Relaxed point defects in ZnN6 (P21/c)

Each is one defect in a periodic cell, named by the atoms that it adds and removes. Nearby atoms may have rearranged, and its site needn't be the most stable one. Unless it was free, the lattice is the bulk crystal's, which may come from another functional.

Rh in place of one Zn atom (N96RhZn15, charge -3), loosely relaxed in r2SCAN+rVV10:
112
Lattice="-6.1083 0 6.7497 -7.6254 0 -6.8129 0 -16.0526 0" pbc="T T T"
N -7.281 -3.807 -5.708
N -7.654 -0.73 -5.479
N -6.38 -12.772 -5.435
N -7.218 -4.764 -5.08
N -9.096 -11.457 -4.756
N -5.885 -12.049 -4.671
N -5.64 -8.538 -4.651
N -8.946 -8.498 -4.557
N -7.153 -1.083 -4.471
N -7.161 -5.79 -4.421
Zn -5.431 -6.654 -3.975
N -10.144 -1.902 -3.899
N -5.317 -11.412 -3.829
Zn -8.858 -6.609 -3.773
N -6.659 -1.409 -3.458
Zn -9.014 -10.048 -3.306
N -4.578 -14.317 -3.078
N -7.937 -13.878 -2.971
Zn -5.587 -9.663 -2.917
N -10.694 -15.305 -2.5
N -5.151 -4.267 -2.389
N -10.726 -10.4 -2.337
N -7.489 -14.558 -2.163
N -5.477 -7.548 -2.198
N -8.646 -4.439 -2.235
N -4.09 -14.782 -2.148
N -7.424 -10.215 -2.15
N -8.961 -7.441 -2.001
N -3.842 -10.049 -1.933
N -10.647 -11.525 -1.849
N -8.556 -3.397 -1.756
N -5.046 -3.265 -1.834
N -12.047 -3.217 -1.775
N -10.126 -15.633 -1.489
N -10.551 -12.58 -1.403
N -7.337 -11.156 -1.374
N -7.013 -15.253 -1.284
N -3.817 -11.078 -1.285
Zn -6.76 -1.179 -1.313
N -3.576 -15.292 -1.17
N -4.965 -7.141 -1.182
N -11.81 -6.887 -1.17
N -8.469 -2.306 -1.234
N -11.929 -2.169 -1.162
N -4.99 -2.211 -1.23
N -1.508 -2.067 -1.224
N -8.468 -7.114 -0.97
Zn -3.287 -1.204 -0.968
Zn -10.146 -1.409 -0.697
N -7.21 -12.007 -0.615
N -3.819 -12.034 -0.647
N -1 -6.204 -0.488
Rh -13.046 -13.91 -0.159
N -4.483 -6.769 -0.202
N -11.436 -6.364 -0.214
N -7.982 -6.826 0.047
N -12.586 -9.476 0.103
N -2.213 -9.007 0.129
Zn -10.8 -14.626 0.373
N -9.378 -10.007 0.427
N -5.821 -9.617 0.414
N -6.469 -4.136 0.589
Zn -7.145 -14.846 0.727
N -3.048 -4.079 0.718
Zn -3.561 -14.742 0.82
N -6.806 -0.779 0.84
N -8.923 -13.985 1.047
N -9.915 -3.816 1.028
N -3.261 -0.69 1.029
N -5.386 -13.959 1.15
N -12.172 -8.996 1.067
N -10.281 -0.657 1.124
N -1.774 -8.743 1.155
N -2.057 -13.596 1.304
N -8.91 -9.442 1.31
N -5.336 -9.174 1.356
N -6.366 -4.962 1.378
N -2.976 -4.918 1.496
N -9.862 -4.793 1.63
N -1.832 -12.522 1.717
N -8.773 -13.057 1.832
N -6.298 -1.324 1.793
N -5.29 -12.968 1.853
N -2.878 -1.307 1.996
N -8.42 -8.842 2.246
N -6.323 -5.855 2.211
N -9.803 -1.008 2.168
Zn -8.076 -6.867 2.319
N -9.81 -5.829 2.268
N -2.924 -5.823 2.317
N -4.821 -8.707 2.353
N -5.148 -12.036 2.51
N -8.607 -12.202 2.582
Zn -4.639 -6.74 2.746
N -5.819 -1.846 2.704
N -9.359 -1.312 3.194
N -7.222 -14.979 3.342
N -3.635 -14.927 3.38
N -7.796 -3.959 4.111
Zn -8.207 -9.358 4.205
N -6.607 -15.187 4.302
Zn -4.833 -9.468 4.304
N -7.944 -7.339 4.365
N -4.536 -4.2 4.457
N -6.564 -10.335 4.584
N -4.58 -7.437 4.642
N -7.683 -3.047 4.799
N -6.653 -11.451 5.144
N -5.989 -15.391 5.323
N -7.513 -6.749 5.329
N -6.495 -12.496 5.638
Zn -5.943 -1.132 6.181

Rh in place of one Zn atom (N96RhZn15, charge -2, atomic moments summing to 0.9 μB), loosely relaxed in r2SCAN+rVV10:
112
Lattice="-6.1083 0 6.7497 -7.6254 0 -6.8129 0 -16.0526 0" pbc="T T T"
N -7.372 -3.905 -5.92
N -6.561 -12.742 -5.804
Rh -7.052 -14.683 -5.579
N -7.384 -0.728 -5.407
N -7.285 -4.806 -5.218
N -5.98 -12.022 -5.075
N -5.719 -8.474 -4.768
N -9.145 -11.599 -4.677
N -9.031 -8.588 -4.665
N -7.207 -5.777 -4.48
N -6.977 -1.367 -4.47
N -5.329 -11.285 -4.416
Zn -5.478 -6.615 -3.986
Zn -8.89 -6.68 -3.919
N -10.05 -1.753 -3.768
N -6.601 -1.969 -3.552
N -7.296 -14.416 -3.485
Zn -9.086 -10.055 -3.332
Zn -5.628 -9.715 -3.122
N -4.3 -14.195 -3.017
N -7.129 -14.955 -2.467
N -10.803 -10.385 -2.385
N -7.392 -10.385 -2.346
N -5.503 -7.624 -2.274
N -8.698 -4.347 -2.299
N -10.777 -15.169 -2.172
N -3.926 -14.757 -2.087
N -3.927 -10.185 -2.139
N -8.917 -7.487 -2.131
N -5.095 -4.387 -2.129
N -11.971 -3.153 -1.916
N -10.78 -11.423 -1.732
N -8.574 -3.355 -1.733
N -7.317 -11.366 -1.623
N -5.015 -3.351 -1.64
N -6.938 -15.476 -1.372
N -3.885 -11.127 -1.368
N -11.838 -6.784 -1.336
N -5.026 -7.24 -1.232
N -10.275 -15.537 -1.135
N -3.529 -15.344 -1.101
N -10.724 -12.389 -1.118
N -8.483 -7.07 -1.102
N -8.46 -2.304 -1.133
N -4.968 -2.254 -1.113
N -11.871 -2.217 -1.142
N -1.492 -2.149 -1.095
N -7.225 -12.268 -0.919
Zn -6.724 -1.356 -0.864
Zn -3.25 -1.261 -0.875
N -3.857 -11.994 -0.615
Zn -10.141 -1.419 -0.581
N -1.08 -6.353 -0.51
N -11.468 -6.239 -0.393
N -4.57 -6.879 -0.235
N -12.61 -9.347 -0.063
N -8.056 -6.691 -0.087
N -2.329 -9.173 0.052
N -9.255 -9.922 0.19
N -5.9 -9.769 0.374
Zn -7.133 -14.699 0.489
N -3.075 -4.038 0.703
Zn -10.751 -14.782 0.837
Zn -3.589 -14.765 0.85
N -12.219 -8.896 0.924
N -6.518 -3.821 0.927
N -10.012 -3.755 1
N -6.852 -0.612 1.042
N -8.868 -13.938 1.125
N -8.886 -9.353 1.114
N -1.876 -8.88 1.064
N -3.286 -0.684 1.124
N -5.385 -13.945 1.166
N -5.404 -9.267 1.281
N -10.164 -0.732 1.29
N -1.987 -13.764 1.364
N -2.994 -4.922 1.427
N -6.423 -4.803 1.513
N -9.95 -4.737 1.589
N -8.682 -12.945 1.819
N -1.825 -12.668 1.775
N -5.297 -12.97 1.898
N -8.495 -8.753 2.096
N -6.375 -5.846 2.144
N -2.841 -1.227 2.109
N -6.342 -0.999 2.071
N -4.87 -8.74 2.236
Zn -8.141 -6.788 2.238
N -2.941 -5.874 2.192
N -9.883 -5.782 2.212
N -9.692 -1.1 2.33
N -8.494 -12.022 2.473
N -5.171 -12.063 2.589
Zn -4.675 -6.765 2.551
N -5.864 -1.37 3.051
N -9.245 -1.421 3.348
N -3.625 -14.785 3.661
N -7.021 -14.487 3.858
Zn -8.374 -9.306 4.025
Zn -4.859 -9.358 4.222
N -7.721 -4.002 4.186
N -4.461 -4.026 4.161
N -8.124 -7.317 4.296
N -6.645 -10.164 4.43
N -4.609 -7.36 4.489
N -6.516 -14.944 4.794
N -7.638 -3.108 4.9
N -6.761 -11.188 5.101
N -7.639 -6.818 5.286
N -6.894 -12.139 5.721
N -5.978 -15.391 5.783
Zn -5.912 -1.255 6.221

Rh in place of one Zn atom (N96RhZn15, atomic moments summing to 0.9 μB), loosely relaxed in r2SCAN+rVV10:
112
Lattice="-6.1083 0 6.7497 -7.6254 0 -6.8129 0 -16.0526 0" pbc="T T T"
N -7.332 -3.952 -6.066
N -7.067 -0.859 -5.567
Rh -8.003 -15.063 -5.527
N -7.234 -4.822 -5.328
N -6.007 -12.8 -5.071
N -9.06 -8.583 -4.634
N -5.611 -8.565 -4.624
N -7.163 -5.763 -4.551
N -6.791 -1.497 -4.574
N -5.974 -11.771 -4.548
N -9.248 -11.666 -4.392
Zn -8.884 -6.632 -4.089
Zn -5.46 -6.62 -4.023
N -10.048 -1.6 -3.706
N -6.508 -2.115 -3.643
N -7.996 -15.038 -3.494
N -4.398 -14.385 -3.163
Zn -9.067 -9.429 -2.798
Zn -5.633 -9.449 -2.817
N -7.498 -15.267 -2.475
N -8.697 -4.281 -2.385
N -10.862 -15.01 -2.278
N -7.347 -10.285 -2.308
N -3.917 -10.265 -2.308
N -10.796 -10.235 -2.291
N -4.027 -14.871 -2.188
N -8.86 -7.46 -2.246
N -5.491 -7.492 -2.198
N -5.076 -4.364 -2.111
N -7.289 -11.384 -1.788
N -8.572 -3.311 -1.788
N -10.752 -11.274 -1.652
N -3.831 -11.249 -1.589
N -5.025 -3.332 -1.617
N -7.039 -15.54 -1.394
N -11.855 -6.796 -1.356
N -7.215 -12.421 -1.3
N -1.587 -6.903 -1.266
N -11.879 -2.232 -1.278
N -10.413 -15.469 -1.25
N -3.64 -15.378 -1.158
N -5.022 -7.089 -1.157
N -8.447 -6.987 -1.211
N -8.474 -2.269 -1.158
N -5.001 -2.227 -1.096
N -1.584 -2.203 -1.136
N -10.686 -12.248 -1.05
N -3.718 -12.162 -0.906
Zn -3.29 -1.274 -0.757
Zn -10.193 -1.376 -0.719
Zn -6.755 -1.444 -0.64
N -11.448 -6.282 -0.41
N -1.155 -6.449 -0.301
N -4.581 -6.693 -0.172
N -8.056 -6.526 -0.232
N -12.586 -9.35 0.075
N -9.141 -9.668 0.174
N -2.34 -9.456 0.18
N -5.745 -9.786 0.272
Zn -6.985 -14.572 0.4
Zn -10.461 -14.671 0.618
Zn -3.535 -14.603 0.708
N -3.13 -3.864 0.841
N -8.7 -13.812 1.026
N -10.038 -3.708 1.049
N -6.584 -3.714 1.046
N -12.164 -13.881 1.125
N -5.306 -13.78 1.092
N -1.862 -13.637 1.135
N -8.745 -9.164 1.128
N -12.166 -8.968 1.073
N -10.09 -0.564 1.124
N -6.745 -0.461 1.093
N -3.2 -0.533 1.145
N -5.337 -9.245 1.202
N -1.901 -9.028 1.153
N -3.03 -4.797 1.499
N -9.944 -4.701 1.615
N -6.49 -4.722 1.587
N -8.612 -12.815 1.732
N -1.755 -12.629 1.807
N -5.238 -12.829 1.861
N -8.32 -8.643 2.137
N -4.898 -8.684 2.183
N -9.867 -5.759 2.22
N -6.42 -5.79 2.171
N -2.964 -5.795 2.199
N -2.809 -1.082 2.154
N -9.659 -0.985 2.173
N -6.303 -0.812 2.168
N -8.511 -11.891 2.401
Zn -4.698 -6.704 2.523
N -5.123 -11.955 2.593
Zn -8.146 -6.674 2.575
N -9.25 -1.38 3.175
N -5.892 -1.134 3.192
N -3.647 -14.566 3.556
Zn -8.306 -9.369 4.03
N -4.502 -4.012 3.994
N -7.108 -14.295 4.073
Zn -4.874 -9.316 4.118
N -7.88 -4.1 4.208
N -6.595 -10.197 4.514
N -8.162 -7.385 4.474
N -4.666 -7.337 4.464
N -4.362 -3.154 4.742
N -7.773 -3.186 4.892
N -6.788 -14.846 5.032
N -6.503 -11.128 5.305
N -6.426 -15.486 6.003
N -6.373 -11.987 6.05
Zn -5.952 -1.393 6.085

Rh in place of one Zn atom (N96RhZn15, charge +2, atomic moments summing to 0.9 μB), loosely relaxed in r2SCAN+rVV10:
112
Lattice="-6.1083 0 6.7497 -7.6254 0 -6.8129 0 -16.0526 0" pbc="T T T"
N -7.373 -3.77 -5.519
Rh -8.403 -15.253 -5.4
N -7.194 -0.823 -5.407
N -7.202 -4.801 -5.041
N -5.879 -12.374 -4.885
N -8.988 -8.648 -4.57
N -5.48 -8.617 -4.49
N -7.082 -5.869 -4.507
N -9.106 -11.78 -4.276
N -6.723 -1.228 -4.349
Zn -8.847 -6.717 -4.05
Zn -5.315 -6.672 -4.031
N -10.219 -1.707 -3.488
N -8.226 -14.858 -3.413
N -6.254 -1.623 -3.382
N -4.692 -14.955 -3.241
Zn -9 -9.396 -2.665
Zn -5.584 -9.281 -2.561
N -8.548 -4.217 -2.501
N -7.737 -15.192 -2.397
N -4.971 -4.134 -2.365
N -11.135 -15.106 -2.275
N -10.74 -10.261 -2.304
N -7.25 -10.281 -2.331
N -3.828 -10.232 -2.26
N -4.218 -15.212 -2.228
N -8.788 -7.436 -2.185
N -5.386 -7.349 -2.128
N -7.204 -11.393 -1.832
N -3.775 -11.332 -1.783
N -8.444 -3.303 -1.819
N -10.719 -11.337 -1.73
N -4.892 -3.246 -1.644
N -7.264 -15.48 -1.358
N -7.16 -12.447 -1.38
N -3.714 -12.408 -1.373
N -10.665 -15.598 -1.264
N -11.837 -6.817 -1.277
N -10.681 -12.355 -1.201
N -8.368 -6.905 -1.181
N -1.526 -6.831 -1.209
N -3.715 -15.456 -1.143
N -4.943 -6.859 -1.111
N -11.876 -2.536 -1.072
N -8.382 -2.302 -1.112
N -1.49 -2.26 -1.043
N -4.872 -2.279 -0.892
Zn -10.202 -1.49 -0.797
Zn -3.176 -1.278 -0.532
N -11.457 -6.301 -0.322
N -1.094 -6.343 -0.262
N -7.971 -6.39 -0.232
N -4.531 -6.38 -0.152
Zn -13.55 -2.202 -0.072
Zn -6.696 -1.919 -0.142
Zn -3.629 -13.894 0.065
N -9.033 -9.481 0.147
N -5.616 -9.63 0.202
N -12.399 -9.501 0.224
N -2.316 -9.529 0.269
Zn -10.349 -14.809 0.495
Zn -6.98 -14.664 0.472
N -8.732 -13.792 0.916
N -5.385 -13.575 0.933
N -2.987 -3.802 0.998
N -9.948 -3.735 1.01
N -8.629 -9.044 1.13
N -10.084 -0.656 1.072
N -2.067 -13.645 1.203
N -12.012 -9.072 1.216
N -5.252 -9.13 1.173
N -1.855 -9.094 1.23
N -6.56 -3.604 1.192
N -6.629 -0.47 1.177
N -2.555 -0.54 1.263
N -11.722 -13.331 1.366
N -8.806 -12.711 1.476
N -2.913 -4.769 1.609
N -9.856 -4.718 1.591
N -6.441 -4.645 1.668
N -5.311 -12.695 1.781
N -1.797 -12.668 1.887
N -8.882 -11.717 2.044
N -9.575 -1.066 2.097
N -8.194 -8.591 2.169
N -4.865 -8.615 2.198
N -9.775 -5.768 2.207
N -6.35 -5.723 2.196
N -2.878 -5.803 2.255
N -2.59 -1.156 2.313
N -6.187 -0.749 2.287
N -5.193 -11.883 2.583
Zn -8.066 -6.631 2.643
Zn -4.624 -6.648 2.626
N -9.112 -1.457 3.072
N -5.786 -1.012 3.326
N -7.36 -14.378 3.359
N -3.957 -14.651 3.585
N -7.455 -13.404 3.891
N -4.531 -4.045 3.937
Zn -8.204 -9.295 4.063
Zn -4.816 -9.328 4.115
N -7.874 -4.035 4.158
N -4.623 -7.353 4.527
N -8.102 -7.335 4.54
N -6.537 -10.174 4.604
N -4.386 -3.319 4.812
N -7.725 -3.188 4.914
N -6.489 -11.055 5.453
N -6.807 -15.45 5.95
N -6.42 -11.873 6.25
N -5.935 -14.782 6.253

Rh in place of one Zn atom (N96RhZn15, charge +3), loosely relaxed in HSE06:
112
Lattice="-6.1083 0 6.7497 -7.6254 0 -6.8129 0 -16.0526 0" pbc="T T T"
Rh -8.425 -15.246 -5.38
N -7.377 -3.728 -5.397
N -7.154 -0.79 -5.4
N -7.217 -4.777 -4.974
N -5.912 -12.332 -4.877
N -8.986 -8.681 -4.553
N -5.482 -8.626 -4.508
N -7.1 -5.853 -4.485
N -9.121 -11.796 -4.314
N -6.714 -1.201 -4.334
Zn -8.874 -6.748 -4.066
Zn -5.319 -6.683 -4.038
N -10.259 -1.725 -3.567
N -8.31 -14.762 -3.503
N -6.28 -1.609 -3.371
N -4.755 -14.918 -3.182
Zn -8.982 -9.402 -2.621
Zn -5.58 -9.287 -2.587
N -7.826 -15.167 -2.496
N -8.562 -4.207 -2.476
N -4.948 -4.107 -2.373
N -11.159 -15.166 -2.267
N -10.713 -10.312 -2.28
N -7.231 -10.316 -2.312
N -3.806 -10.228 -2.265
N -4.259 -15.184 -2.194
N -8.802 -7.437 -2.181
N -5.39 -7.357 -2.134
N -7.174 -11.429 -1.842
N -3.757 -11.319 -1.801
N -8.461 -3.297 -1.808
N -10.71 -11.385 -1.721
N -4.878 -3.232 -1.653
N -7.378 -15.413 -1.464
N -7.117 -12.484 -1.416
N -3.701 -12.391 -1.401
N -10.703 -15.662 -1.261
N -11.85 -6.82 -1.283
N -10.697 -12.401 -1.206
N -8.389 -6.882 -1.194
N -1.525 -6.807 -1.201
N -3.732 -15.432 -1.126
N -4.955 -6.861 -1.123
N -8.389 -2.295 -1.108
N -11.881 -2.553 -1.046
N -1.486 -2.269 -1.009
N -4.868 -2.277 -0.891
Zn -10.209 -1.564 -0.636
Zn -3.165 -1.252 -0.63
N -11.489 -6.283 -0.344
N -8.002 -6.346 -0.266
N -1.108 -6.298 -0.271
N -4.551 -6.378 -0.175
Zn -6.7 -2.022 -0.095
Zn -3.634 -13.821 0.037
Zn -13.546 -2.265 -0.026
N -5.593 -9.71 0.247
N -12.41 -9.525 0.237
N -9.011 -9.476 0.17
N -2.275 -9.593 0.302
Zn -10.311 -14.789 0.431
Zn -6.965 -14.632 0.517
N -8.721 -13.766 0.867
N -5.373 -13.547 0.938
N -8.614 -9.044 1.146
N -2.999 -3.77 1.057
N -9.932 -3.705 1.052
N -10.085 -0.609 1.145
N -6.643 -0.46 1.122
N -2.052 -13.656 1.17
N -5.232 -9.188 1.196
N -12.018 -9.089 1.212
N -6.554 -3.61 1.243
N -1.836 -9.145 1.254
N -2.339 -0.447 1.282
N -11.751 -13.275 1.364
N -8.799 -12.685 1.421
N -9.853 -4.692 1.61
N -2.932 -4.749 1.633
N -6.441 -4.65 1.701
N -5.293 -12.698 1.809
N -1.788 -12.681 1.857
N -8.875 -11.703 1.982
N -4.847 -8.652 2.204
N -8.186 -8.593 2.181
N -9.782 -5.739 2.211
N -6.354 -5.722 2.215
N -9.583 -1.007 2.17
N -6.208 -0.726 2.233
N -2.895 -5.787 2.256
N -2.472 -1.098 2.315
N -5.167 -11.918 2.624
Zn -4.626 -6.69 2.623
Zn -8.082 -6.642 2.655
N -9.132 -1.383 3.145
N -7.39 -14.338 3.312
N -5.811 -0.997 3.26
N -3.975 -14.712 3.601
N -7.5 -13.38 3.855
N -4.509 -4.012 3.939
Zn -4.785 -9.353 4.126
Zn -8.158 -9.288 4.086
N -7.845 -4.007 4.169
N -4.619 -7.376 4.535
N -6.509 -10.23 4.606
N -8.09 -7.331 4.561
N -4.375 -3.314 4.823
N -7.714 -3.178 4.929
N -6.453 -11.118 5.431
N -6.834 -15.522 5.799
N -5.961 -14.884 6.074
N -6.374 -11.952 6.199

Rh in place of one Zn atom (N96RhZn15, charge +2, atomic moments summing to 0.9 μB), loosely relaxed in HSE06:
112
Lattice="-6.1083 0 6.7497 -7.6254 0 -6.8129 0 -16.0526 0" pbc="T T T"
N -7.378 -3.778 -5.509
Rh -8.391 -15.242 -5.4
N -7.218 -0.838 -5.411
N -7.218 -4.799 -5.029
N -5.887 -12.314 -4.853
N -8.982 -8.662 -4.571
N -5.477 -8.624 -4.502
N -7.101 -5.857 -4.494
N -6.74 -1.242 -4.363
N -9.096 -11.787 -4.29
Zn -8.871 -6.724 -4.055
Zn -5.328 -6.671 -4.024
N -10.222 -1.707 -3.511
N -8.243 -14.881 -3.404
N -6.278 -1.641 -3.408
N -4.669 -14.927 -3.227
Zn -8.984 -9.406 -2.661
Zn -5.568 -9.292 -2.583
N -8.552 -4.22 -2.482
N -7.736 -15.19 -2.401
N -4.975 -4.117 -2.366
N -11.154 -15.083 -2.273
N -10.722 -10.289 -2.291
N -7.232 -10.299 -2.316
N -3.81 -10.247 -2.262
N -4.203 -15.191 -2.223
N -8.81 -7.439 -2.182
N -5.39 -7.36 -2.126
N -7.186 -11.408 -1.828
N -3.755 -11.336 -1.781
N -8.463 -3.308 -1.811
N -10.714 -11.355 -1.715
N -4.904 -3.236 -1.652
N -7.253 -15.476 -1.375
N -7.141 -12.453 -1.384
N -3.693 -12.397 -1.36
N -10.69 -15.581 -1.27
N -11.854 -6.821 -1.275
N -10.694 -12.36 -1.183
N -8.39 -6.895 -1.193
N -1.532 -6.825 -1.205
N -3.707 -15.445 -1.145
N -4.951 -6.86 -1.12
N -11.891 -2.537 -1.081
N -8.408 -2.313 -1.109
N -1.51 -2.273 -1.049
N -4.888 -2.28 -0.898
Zn -10.222 -1.484 -0.794
Zn -3.188 -1.278 -0.529
N -7.996 -6.37 -0.262
N -11.48 -6.297 -0.334
N -1.11 -6.328 -0.271
N -4.544 -6.374 -0.175
Zn -6.718 -1.913 -0.161
Zn -13.568 -2.214 -0.086
Zn -3.61 -13.903 0.088
N -5.606 -9.663 0.231
N -12.402 -9.51 0.235
N -9.026 -9.487 0.174
N -2.296 -9.555 0.287
Zn -10.307 -14.793 0.472
Zn -6.955 -14.65 0.458
N -8.708 -13.775 0.921
N -5.37 -13.551 0.922
N -3.005 -3.806 1.013
N -9.959 -3.746 1.011
N -8.622 -9.05 1.146
N -10.097 -0.636 1.067
N -2.032 -13.651 1.207
N -5.241 -9.153 1.185
N -12.011 -9.081 1.215
N -1.844 -9.117 1.238
N -6.559 -3.615 1.196
N -6.633 -0.466 1.172
N -2.536 -0.537 1.263
N -11.712 -13.256 1.395
N -8.772 -12.698 1.476
N -2.936 -4.768 1.614
N -9.868 -4.719 1.589
N -6.449 -4.644 1.672
N -5.305 -12.679 1.769
N -1.768 -12.676 1.884
N -8.834 -11.711 2.035
N -9.589 -1.059 2.079
N -8.187 -8.595 2.175
N -4.852 -8.627 2.195
N -9.789 -5.758 2.207
N -6.363 -5.717 2.197
N -2.899 -5.794 2.259
N -2.584 -1.152 2.305
N -6.194 -0.748 2.274
N -5.198 -11.875 2.564
Zn -4.643 -6.654 2.644
Zn -8.082 -6.63 2.654
N -9.128 -1.457 3.04
N -5.793 -1.018 3.3
N -7.344 -14.358 3.376
N -3.976 -14.623 3.603
N -7.439 -13.389 3.901
N -4.53 -4.04 3.945
Zn -8.177 -9.3 4.068
Zn -4.797 -9.343 4.107
N -7.884 -4.033 4.16
N -4.636 -7.366 4.542
N -6.516 -10.203 4.609
N -8.101 -7.337 4.554
N -4.392 -3.317 4.809
N -7.744 -3.19 4.907
N -6.463 -11.074 5.454
N -6.778 -15.453 5.934
N -5.916 -14.789 6.223
N -6.389 -11.886 6.244

Rh in place of one Zn atom (N96RhZn15, charge +1), loosely relaxed in HSE06:
112
Lattice="-6.1083 0 6.7497 -7.6254 0 -6.8129 0 -16.0526 0" pbc="T T T"
N -7.375 -3.919 -5.792
Rh -8.284 -15.192 -5.427
N -7.275 -0.894 -5.435
N -7.222 -4.855 -5.161
N -9.335 -12.63 -4.889
N -5.823 -12.273 -4.723
N -8.981 -8.643 -4.561
N -5.48 -8.622 -4.481
N -7.109 -5.846 -4.501
N -6.765 -1.344 -4.43
N -9.074 -11.733 -4.24
Zn -8.866 -6.696 -4.019
Zn -5.354 -6.654 -3.986
N -6.287 -1.782 -3.496
N -8.114 -15.025 -3.404
N -10.252 -1.682 -3.435
N -4.487 -14.882 -3.255
Zn -8.982 -9.428 -2.676
Zn -5.552 -9.326 -2.567
N -7.616 -15.272 -2.4
N -8.543 -4.272 -2.413
N -11.126 -14.927 -2.301
N -10.726 -10.291 -2.278
N -7.234 -10.311 -2.282
N -4.085 -15.167 -2.228
N -3.812 -10.285 -2.246
N -8.813 -7.464 -2.168
N -5.041 -4.216 -2.223
N -5.406 -7.392 -2.106
N -7.188 -11.433 -1.832
N -8.474 -3.31 -1.812
N -3.736 -11.366 -1.739
N -10.711 -11.325 -1.648
N -4.973 -3.261 -1.612
N -7.109 -15.544 -1.354
N -7.143 -12.495 -1.423
N -10.61 -15.457 -1.343
N -3.65 -12.41 -1.284
N -11.859 -6.855 -1.248
N -8.397 -6.94 -1.165
N -1.562 -6.854 -1.2
N -8.442 -2.275 -1.177
N -3.655 -15.457 -1.135
N -10.679 -12.298 -1.061
N -4.951 -6.905 -1.099
N -11.932 -2.484 -1.143
N -1.582 -2.238 -1.081
N -4.944 -2.23 -0.97
Zn -10.254 -1.389 -1.006
Zn -6.739 -1.46 -0.572
Zn -3.25 -1.302 -0.464
N -13.35 -14.657 -0.405
N -1.132 -6.365 -0.265
N -11.482 -6.337 -0.305
N -8.004 -6.439 -0.221
N -4.527 -6.435 -0.155
Zn -13.614 -2.13 -0.18
Zn -3.532 -14.035 0.22
N -5.628 -9.624 0.242
N -9.058 -9.506 0.195
N -12.4 -9.507 0.255
N -2.311 -9.54 0.307
Zn -6.932 -14.601 0.44
Zn -10.335 -14.76 0.476
N -8.693 -13.758 0.933
N -5.323 -13.536 0.936
N -9.978 -3.822 0.917
N -3.031 -3.849 0.988
N -10.138 -0.628 0.958
N -6.508 -3.688 1.111
N -6.655 -0.429 1.128
N -1.936 -13.598 1.235
N -12.011 -9.081 1.237
N -8.646 -9.063 1.161
N -5.246 -9.133 1.2
N -1.851 -9.102 1.254
N -2.978 -0.562 1.35
N -11.649 -13.197 1.49
N -8.727 -12.693 1.511
N -9.887 -4.755 1.557
N -2.952 -4.796 1.609
N -5.291 -12.622 1.736
N -6.433 -4.685 1.651
N -9.63 -1.079 1.96
N -8.755 -11.712 2.086
N -8.203 -8.598 2.181
N -4.837 -8.623 2.209
N -9.81 -5.758 2.239
N -6.376 -5.747 2.234
N -6.232 -0.818 2.196
N -2.908 -5.811 2.272
N -2.82 -1.153 2.375
N -5.227 -11.778 2.494
Zn -8.089 -6.615 2.661
Zn -4.668 -6.633 2.68
N -9.168 -1.507 2.908
N -5.852 -1.183 3.202
N -7.269 -14.384 3.409
N -3.988 -14.428 3.615
N -7.349 -13.415 3.935
N -4.516 -4.121 3.999
Zn -4.806 -9.362 4.106
Zn -8.201 -9.321 4.069
N -7.958 -4.031 4.167
N -6.529 -10.196 4.622
N -8.138 -7.359 4.559
N -4.64 -7.391 4.565
N -4.406 -3.331 4.807
N -7.822 -3.169 4.892
N -6.48 -11.038 5.5
N -6.603 -15.301 6.048
N -6.408 -11.818 6.319
